Relaxed structures from a DFT study of the Ge vacancy at the 30° Shockley partial in Ge (Fd-3m)

They can include metastable forms and reference structures, such as a clean host or a free molecule. Learned potentials proposed many of the starting structures, and made any amorphous part.

The defect in the dipole's cell (Ge575, charge -1, net moment 1 μB), relaxed in r2SCAN:
575
Lattice="21.4749 -19.7064 0.976 20.3655 19.7064 -0.8394 0 0 16.0607" pbc="T T T"
Ge 12.51 9.43 -0.34
Ge 28.775 10.235 -0.275
Ge 17.225 6.148 -0.162
Ge 26.498 6.957 -0.172
Ge 19.524 9.419 -0.153
Ge 26.472 9.405 -0.19
Ge 14.842 10.267 -0.238
Ge 14.855 12.75 -0.238
Ge 17.203 13.537 -0.151
Ge 17.282 3.688 -0.087
Ge 24.252 3.681 -0.058
Ge 24.192 6.135 -0.121
Ge 19.548 6.959 -0.129
Ge 21.846 10.232 -0.144
Ge 21.851 12.691 -0.123
Ge 24.168 13.509 -0.145
Ge 17.253 16.002 -0.09
Ge 24.204 15.967 -0.084
Ge 21.948 2.86 -0.037
Ge 19.599 16.815 -0.049
Ge 19.756 -0.414 0.096
Ge 15.204 0.404 0.079
Ge 22.059 0.404 0.08
Ge 19.893 -2.87 0.199
Ge 12.939 -0.432 0.156
Ge 12.971 -2.905 0.288
Ge 26.894 -2.858 0.28
Ge 29.327 -6.943 0.432
Ge 10.747 -6.31 0.46
Ge 31.657 -6.08 0.532
Ge 10.741 -3.902 0.458
Ge 31.658 -3.584 0.461
Ge 8.412 -7.037 0.585
Ge 6.142 -2.903 0.699
Ge 34.018 -2.805 0.84
Ge 6.206 -0.415 0.872
Ge 3.951 0.427 0.961
Ge 41.227 -0.414 1.053
Ge 38.915 0.424 1.078
Ge 34.189 -0.343 1.231
Ge 4.232 2.886 1.193
Ge 6.601 3.688 1.278
Ge 6.646 6.156 1.367
Ge 34.536 3.767 1.48
Ge 34.57 6.202 1.533
Ge 8.995 6.943 1.58
Ge 11.343 10.276 1.64
Ge 32.226 3.009 1.741
Ge 13.711 6.14 1.747
Ge 29.954 7.005 1.697
Ge 29.941 9.442 1.711
Ge 9.601 -0.658 1.793
Ge 11.436 2.81 1.754
Ge 13.756 3.673 1.835
Ge 27.661 6.156 1.834
Ge 16.038 6.97 1.822
Ge 16.022 9.439 1.787
Ge 18.354 10.246 1.845
Ge 25.316 10.222 1.828
Ge 25.313 12.672 1.845
Ge 18.463 2.865 1.948
Ge 27.703 3.707 1.9
Ge 20.716 6.137 1.892
Ge 23.031 6.952 1.887
Ge 23.003 9.407 1.863
Ge 18.365 12.71 1.862
Ge 20.695 13.522 1.888
Ge 23.069 16.807 1.942
Ge 25.415 2.867 1.962
Ge 20.777 3.68 1.959
Ge 20.743 15.982 1.951
Ge 16.295 -0.419 2.141
Ge 23.249 -0.414 2.093
Ge 30.047 -0.385 2.062
Ge 11.751 0.381 2.135
Ge 18.597 0.41 2.105
Ge 25.543 0.412 2.068
Ge 18.74 -16.82 2.168
Ge 21.07 -15.991 2.152
Ge 21.127 -13.531 2.237
Ge 21.072 -3.688 2.218
Ge 16.424 -2.876 2.229
Ge 23.384 -2.869 2.227
Ge 16.514 -12.693 2.296
Ge 23.456 -12.71 2.258
Ge 16.52 -10.243 2.328
Ge 23.475 -10.247 2.294
Ge 18.831 -9.421 2.29
Ge 25.805 -9.431 2.345
Ge 18.811 -6.966 2.281
Ge 25.797 -6.967 2.328
Ge 14.172 -6.17 2.346
Ge 21.124 -6.145 2.272
Ge 14.131 -3.714 2.293
Ge 28.087 -3.675 2.332
Ge 28.124 -6.142 2.411
Ge 9.582 -3.015 2.433
Ge 30.406 -2.81 2.408
Ge 32.204 0.646 2.36
Ge 30.49 -10.276 2.512
Ge 11.894 -9.471 2.456
Ge 11.882 -7.03 2.479
Ge 32.837 -6.943 2.569
Ge 7.258 -6.23 2.615
Ge 7.278 -3.788 2.654
Ge 35.184 -6.15 2.754
Ge 35.23 -3.683 2.819
Ge 7.578 0.372 2.797
Ge 37.597 -2.889 2.916
Ge 2.811 -0.424 2.946
Ge 0.519 0.42 2.986
Ge 37.866 -0.428 3.111
Ge 35.612 0.422 3.152
Ge 7.8 2.821 3.267
Ge 35.688 2.896 3.424
Ge 10.174 6.081 3.624
Ge 33.424 7.01 3.566
Ge 10.171 3.584 3.686
Ge 31.101 3.879 3.735
Ge 31.09 6.284 3.717
Ge 12.509 6.942 3.727
Ge 12.511 9.427 3.677
Ge 26.478 9.415 3.831
Ge 14.85 10.244 3.788
Ge 28.792 10.225 3.753
Ge 14.872 12.714 3.799
Ge 14.952 2.856 3.89
Ge 28.869 2.891 3.902
Ge 17.273 3.686 3.93
Ge 17.216 6.149 3.853
Ge 24.202 6.137 3.898
Ge 19.541 6.96 3.886
Ge 26.509 6.965 3.851
Ge 19.521 9.421 3.859
Ge 21.844 10.236 3.87
Ge 21.853 12.697 3.888
Ge 17.211 13.522 3.877
Ge 24.175 13.513 3.866
Ge 17.267 15.984 3.947
Ge 24.219 15.973 3.924
Ge 21.955 2.863 3.984
Ge 24.259 3.681 3.967
Ge 19.605 16.809 3.978
Ge 19.802 -0.41 4.11
Ge 26.645 -0.41 4.125
Ge 15.08 0.403 4.129
Ge 22.102 0.409 4.102
Ge 28.91 0.421 4.067
Ge 22.209 -16.818 4.151
Ge 17.626 -15.977 4.206
Ge 24.552 -15.989 4.182
Ge 17.597 -3.694 4.238
Ge 19.9 -2.867 4.215
Ge 12.771 -0.456 4.234
Ge 17.665 -13.521 4.283
Ge 24.614 -13.527 4.268
Ge 19.981 -12.701 4.256
Ge 26.955 -12.714 4.339
Ge 19.991 -10.243 4.293
Ge 15.364 -9.425 4.348
Ge 22.31 -9.424 4.299
Ge 15.345 -6.975 4.342
Ge 22.292 -6.965 4.289
Ge 24.614 -6.151 4.32
Ge 17.65 -6.149 4.29
Ge 24.565 -3.692 4.259
Ge 12.972 -2.905 4.31
Ge 26.88 -2.861 4.303
Ge 13.065 -10.267 4.434
Ge 26.983 -10.243 4.367
Ge 29.332 -6.945 4.444
Ge 29.322 -9.429 4.49
Ge 10.7 -6.181 4.486
Ge 31.67 -6.088 4.539
Ge 10.684 -3.716 4.491
Ge 31.68 -3.594 4.476
Ge 8.408 -7.032 4.61
Ge 6.183 -2.934 4.705
Ge 34.078 -2.855 4.831
Ge 6.392 -0.464 4.814
Ge 4.087 0.406 4.918
Ge 32.312 0.632 4.922
Ge 34.464 -0.419 5.147
Ge 41.231 -0.425 5.128
Ge 38.952 0.42 5.178
Ge 4.249 2.875 5.195
Ge 6.612 3.678 5.271
Ge 6.653 6.149 5.37
Ge 34.586 3.776 5.465
Ge 34.589 6.211 5.543
Ge 32.298 2.974 5.635
Ge 8.999 6.94 5.59
Ge 11.342 10.277 5.656
Ge 11.403 2.792 5.785
Ge 13.699 6.128 5.769
Ge 16.031 6.957 5.845
Ge 29.967 6.991 5.778
Ge 16.022 9.425 5.813
Ge 29.948 9.432 5.759
Ge 25.312 10.224 5.846
Ge 13.737 3.655 5.857
Ge 27.725 3.694 5.917
Ge 20.716 6.141 5.905
Ge 27.669 6.148 5.856
Ge 23.031 6.954 5.9
Ge 23 9.408 5.878
Ge 18.355 10.235 5.864
Ge 18.374 12.696 5.883
Ge 25.304 12.673 5.867
Ge 20.702 13.517 5.905
Ge 30.288 -0.355 5.989
Ge 18.465 2.868 5.961
Ge 25.43 2.863 5.986
Ge 20.777 3.684 5.974
Ge 20.756 15.977 5.969
Ge 23.083 16.806 5.954
Ge 16.331 -0.419 6.11
Ge 23.253 -0.414 6.147
Ge 18.622 0.413 6.093
Ge 25.553 0.409 6.146
Ge 18.754 -16.814 6.193
Ge 21.077 -15.982 6.178
Ge 21.072 -3.687 6.236
Ge 16.429 -2.876 6.237
Ge 23.385 -2.87 6.248
Ge 21.131 -13.522 6.257
Ge 16.529 -12.684 6.308
Ge 23.457 -12.7 6.277
Ge 16.525 -10.235 6.345
Ge 23.48 -10.238 6.311
Ge 18.836 -9.417 6.308
Ge 18.812 -6.963 6.301
Ge 25.808 -6.956 6.343
Ge 21.125 -6.144 6.291
Ge 14.137 -3.716 6.315
Ge 28.11 -3.657 6.345
Ge 11.574 0.355 6.258
Ge 11.896 -9.47 6.449
Ge 25.811 -9.422 6.363
Ge 11.886 -7.033 6.446
Ge 14.178 -6.171 6.356
Ge 28.14 -6.129 6.421
Ge 30.445 -2.797 6.414
Ge 30.491 -10.279 6.526
Ge 32.833 -6.942 6.59
Ge 7.249 -6.235 6.642
Ge 9.547 -3.005 6.582
Ge 7.253 -3.796 6.705
Ge 35.184 -6.165 6.776
Ge 35.236 -3.702 6.844
Ge 37.592 -2.887 6.938
Ge 2.898 -0.425 6.916
Ge 7.385 0.41 6.92
Ge 0.615 0.419 6.973
Ge 37.78 -0.417 7.172
Ge 35.502 0.463 7.21
Ge 9.525 -0.65 7.253
Ge 7.76 2.844 7.301
Ge 35.668 2.922 7.452
Ge 10.163 6.087 7.644
Ge 33.438 7.003 7.584
Ge 10.151 3.591 7.707
Ge 31.161 6.115 7.737
Ge 12.502 6.944 7.745
Ge 12.508 9.431 7.694
Ge 31.206 3.64 7.771
Ge 26.473 9.405 7.843
Ge 14.847 10.246 7.809
Ge 28.781 10.225 7.775
Ge 14.87 12.719 7.823
Ge 14.964 2.855 7.902
Ge 28.899 2.881 7.924
Ge 17.278 3.691 7.946
Ge 24.195 6.135 7.913
Ge 17.222 6.15 7.871
Ge 19.545 6.962 7.903
Ge 26.502 6.957 7.864
Ge 19.522 9.421 7.88
Ge 21.844 10.235 7.888
Ge 21.849 12.693 7.91
Ge 17.214 13.519 7.89
Ge 24.165 13.512 7.888
Ge 24.201 15.969 7.949
Ge 21.952 2.861 7.997
Ge 24.257 3.68 7.981
Ge 17.274 15.979 7.961
Ge 19.616 16.81 7.992
Ge 19.766 -0.412 8.137
Ge 26.836 -0.405 8.129
Ge 15.198 0.405 8.11
Ge 22.073 0.406 8.131
Ge 29.17 0.442 8.075
Ge 22.233 -16.815 8.163
Ge 17.623 -15.979 8.227
Ge 24.571 -15.988 8.189
Ge 19.896 -2.868 8.232
Ge 12.933 -0.433 8.187
Ge 17.664 -13.521 8.302
Ge 24.624 -13.526 8.277
Ge 19.98 -12.7 8.275
Ge 26.964 -12.72 8.349
Ge 19.995 -10.241 8.31
Ge 22.315 -9.42 8.316
Ge 22.302 -6.96 8.304
Ge 17.641 -6.148 8.308
Ge 24.625 -6.143 8.335
Ge 17.591 -3.691 8.255
Ge 24.581 -3.681 8.272
Ge 12.969 -2.905 8.319
Ge 26.907 -2.862 8.321
Ge 26.987 -10.246 8.381
Ge 15.36 -9.432 8.366
Ge 15.335 -6.981 8.361
Ge 13.051 -10.256 8.451
Ge 29.324 -9.427 8.504
Ge 29.331 -6.941 8.461
Ge 10.746 -6.309 8.493
Ge 10.739 -3.901 8.49
Ge 31.677 -3.575 8.506
Ge 8.413 -7.044 8.626
Ge 31.665 -6.074 8.559
Ge 6.139 -2.899 8.731
Ge 34.073 -2.844 8.837
Ge 6.197 -0.412 8.903
Ge 3.94 0.428 8.994
Ge 41.305 -0.424 9.108
Ge 34.391 -0.407 9.203
Ge 39.026 0.418 9.152
Ge 4.229 2.887 9.225
Ge 6.599 3.688 9.308
Ge 6.645 6.157 9.398
Ge 34.58 3.757 9.523
Ge 34.588 6.196 9.568
Ge 8.994 6.944 9.611
Ge 11.341 10.283 9.673
Ge 9.595 -0.656 9.822
Ge 11.433 2.81 9.784
Ge 32.322 2.893 9.843
Ge 13.709 6.14 9.779
Ge 29.987 6.944 9.756
Ge 16.022 9.433 9.833
Ge 29.955 9.399 9.752
Ge 13.753 3.673 9.867
Ge 27.73 3.694 9.93
Ge 20.714 6.138 9.921
Ge 27.676 6.143 9.859
Ge 16.037 6.967 9.861
Ge 23.029 6.953 9.916
Ge 23.002 9.408 9.893
Ge 18.354 10.242 9.883
Ge 25.315 10.222 9.858
Ge 18.367 12.705 9.906
Ge 25.312 12.672 9.876
Ge 20.696 13.519 9.926
Ge 18.461 2.865 9.978
Ge 25.439 2.86 9.989
Ge 20.776 3.681 9.989
Ge 20.747 15.978 9.994
Ge 23.071 16.807 9.98
Ge 23.306 -0.409 10.129
Ge 18.591 0.409 10.134
Ge 25.627 0.408 10.124
Ge 18.764 -16.816 10.207
Ge 21.085 -15.986 10.189
Ge 21.081 -3.683 10.249
Ge 16.29 -0.421 10.17
Ge 30.24 -0.364 10.215
Ge 11.745 0.381 10.165
Ge 21.136 -13.526 10.271
Ge 16.527 -12.691 10.331
Ge 23.462 -12.706 10.29
Ge 23.48 -10.243 10.326
Ge 18.836 -9.417 10.321
Ge 18.817 -6.962 10.312
Ge 21.131 -6.14 10.303
Ge 14.129 -3.717 10.324
Ge 16.422 -2.878 10.26
Ge 23.397 -2.865 10.261
Ge 16.526 -10.241 10.361
Ge 25.809 -9.427 10.376
Ge 25.803 -6.962 10.359
Ge 14.171 -6.173 10.379
Ge 28.131 -6.139 10.442
Ge 28.105 -3.672 10.366
Ge 30.489 -10.273 10.544
Ge 11.894 -9.474 10.491
Ge 11.88 -7.033 10.512
Ge 9.58 -3.013 10.463
Ge 30.428 -2.817 10.462
Ge 32.512 0.509 10.492
Ge 32.829 -6.932 10.609
Ge 7.255 -6.226 10.646
Ge 7.275 -3.785 10.684
Ge 35.178 -6.141 10.796
Ge 7.573 0.374 10.828
Ge 35.209 -3.666 10.867
Ge 37.597 -2.896 10.95
Ge 2.824 -0.426 10.997
Ge 0.538 0.416 11.05
Ge 37.943 -0.449 11.162
Ge 35.704 0.4 11.161
Ge 7.798 2.823 11.298
Ge 35.711 2.875 11.467
Ge 33.425 6.987 11.599
Ge 10.17 3.584 11.717
Ge 10.173 6.083 11.655
Ge 12.508 9.431 11.709
Ge 31.125 6.169 11.774
Ge 12.508 6.944 11.758
Ge 28.792 10.22 11.773
Ge 14.843 10.256 11.826
Ge 14.858 12.734 11.842
Ge 14.95 2.855 11.919
Ge 28.889 2.884 11.932
Ge 31.177 3.728 11.859
Ge 17.216 6.144 11.886
Ge 24.204 6.134 11.921
Ge 19.541 6.958 11.918
Ge 26.512 6.956 11.874
Ge 19.522 9.418 11.893
Ge 26.479 9.408 11.855
Ge 21.844 10.234 11.902
Ge 21.856 12.694 11.922
Ge 17.203 13.526 11.915
Ge 24.176 13.512 11.899
Ge 21.959 2.862 12.006
Ge 17.272 3.682 11.961
Ge 24.265 3.678 11.988
Ge 17.251 15.988 11.989
Ge 24.222 15.971 11.958
Ge 19.594 16.807 12.015
Ge 19.803 -0.413 12.129
Ge 22.105 0.407 12.114
Ge 22.215 -16.818 12.19
Ge 17.636 -15.974 12.243
Ge 24.555 -15.988 12.218
Ge 19.9 -2.869 12.243
Ge 26.776 -0.394 12.184
Ge 15.075 0.401 12.157
Ge 29.079 0.447 12.216
Ge 17.671 -13.522 12.319
Ge 24.615 -13.526 12.301
Ge 19.985 -12.698 12.29
Ge 19.995 -10.239 12.325
Ge 22.315 -9.419 12.331
Ge 22.301 -6.959 12.32
Ge 17.648 -6.153 12.32
Ge 17.597 -3.698 12.267
Ge 24.586 -3.679 12.29
Ge 12.971 -2.907 12.34
Ge 26.911 -2.85 12.344
Ge 12.767 -0.458 12.263
Ge 26.954 -12.715 12.371
Ge 26.98 -10.245 12.399
Ge 15.361 -9.436 12.379
Ge 15.343 -6.983 12.373
Ge 24.625 -6.14 12.352
Ge 13.062 -10.284 12.464
Ge 29.317 -9.432 12.523
Ge 29.321 -6.95 12.48
Ge 10.699 -6.181 12.515
Ge 10.683 -3.717 12.521
Ge 31.64 -3.602 12.543
Ge 8.408 -7.036 12.633
Ge 31.647 -6.09 12.583
Ge 6.183 -2.93 12.737
Ge 33.968 -2.733 12.795
Ge 33.973 -0.186 12.792
Ge 6.397 -0.462 12.851
Ge 4.094 0.406 12.962
Ge 41.22 -0.427 13.187
Ge 38.934 0.42 13.242
Ge 4.252 2.876 13.229
Ge 6.614 3.679 13.304
Ge 6.654 6.15 13.402
Ge 34.462 3.675 13.492
Ge 34.555 6.139 13.567
Ge 9 6.942 13.621
Ge 11.341 10.28 13.688
Ge 32.224 2.557 13.768
Ge 11.404 2.792 13.815
Ge 13.699 6.128 13.798
Ge 29.962 6.983 13.782
Ge 16.021 9.427 13.842
Ge 29.945 9.426 13.772
Ge 13.738 3.654 13.887
Ge 27.724 3.689 13.945
Ge 20.717 6.138 13.932
Ge 27.664 6.141 13.881
Ge 16.031 6.958 13.875
Ge 23.032 6.951 13.925
Ge 23.002 9.405 13.905
Ge 18.355 10.236 13.896
Ge 25.314 10.219 13.871
Ge 18.372 12.699 13.914
Ge 25.307 12.668 13.895
Ge 20.701 13.517 13.936
Ge 18.467 2.865 13.988
Ge 25.427 2.865 14.008
Ge 20.779 3.681 13.999
Ge 20.753 15.977 14
Ge 23.082 16.805 13.985
Ge 16.329 -0.421 14.135
Ge 18.62 0.41 14.113
Ge 25.541 0.409 14.14
Ge 18.751 -16.814 14.23
Ge 21.076 -15.982 14.214
Ge 23.244 -0.416 14.153
Ge 30.595 -0.111 14.165
Ge 21.131 -13.522 14.291
Ge 16.499 -12.719 14.339
Ge 23.458 -12.698 14.309
Ge 23.483 -10.234 14.342
Ge 18.825 -9.43 14.337
Ge 18.806 -6.972 14.33
Ge 21.121 -6.149 14.32
Ge 14.136 -3.719 14.344
Ge 21.07 -3.691 14.264
Ge 16.427 -2.878 14.266
Ge 23.385 -2.872 14.273
Ge 11.577 0.355 14.289
Ge 16.511 -10.26 14.375
Ge 25.814 -9.414 14.394
Ge 25.816 -6.943 14.376
Ge 14.177 -6.174 14.385
Ge 28.152 -3.617 14.381
Ge 11.894 -9.476 14.475
Ge 11.885 -7.038 14.473
Ge 28.15 -6.103 14.458
Ge 30.475 -2.658 14.473
Ge 30.49 -10.276 14.558
Ge 32.822 -6.938 14.621
Ge 9.549 -3.005 14.612
Ge 7.249 -6.233 14.665
Ge 7.255 -3.795 14.732
Ge 35.148 -6.085 14.786
Ge 35.164 -3.582 14.842
Ge 37.543 -2.856 14.956
Ge 2.895 -0.427 14.955
Ge 0.609 0.418 15.016
Ge 7.394 0.41 14.952
Ge 37.57 -0.377 15.143
Ge 35.18 0.488 15.135
Ge 9.531 -0.651 15.286
Ge 7.764 2.845 15.332
Ge 35.613 2.908 15.48
Ge 33.419 6.989 15.6
Ge 10.154 3.592 15.738
Ge 31.153 3.685 15.726
Ge 10.166 6.088 15.674
Ge 31.125 6.145 15.755
Ge 12.504 6.944 15.774
Ge 14.967 2.854 15.931
Ge 29.039 0.423 16.018
Ge 28.865 2.88 15.97
Ge 26.74 -0.405 16.145
Ge 22.232 -16.817 16.195
Ge 24.57 -15.988 16.221
Ge 17.584 -15.994 16.252
Ge 17.646 -13.536 16.33
Ge 24.623 -13.526 16.309
Ge 19.966 -12.708 16.304
Ge 19.987 -10.248 16.339
Ge 22.308 -9.425 16.346
Ge 22.296 -6.965 16.334
Ge 17.638 -6.152 16.336
Ge 17.589 -3.694 16.284
Ge 24.573 -3.687 16.302
Ge 26.963 -12.72 16.38
Ge 26.985 -10.247 16.411
Ge 15.354 -9.438 16.393
Ge 15.332 -6.985 16.389
Ge 24.618 -6.146 16.364
Ge 13.047 -10.266 16.476
Ge 29.321 -9.428 16.536
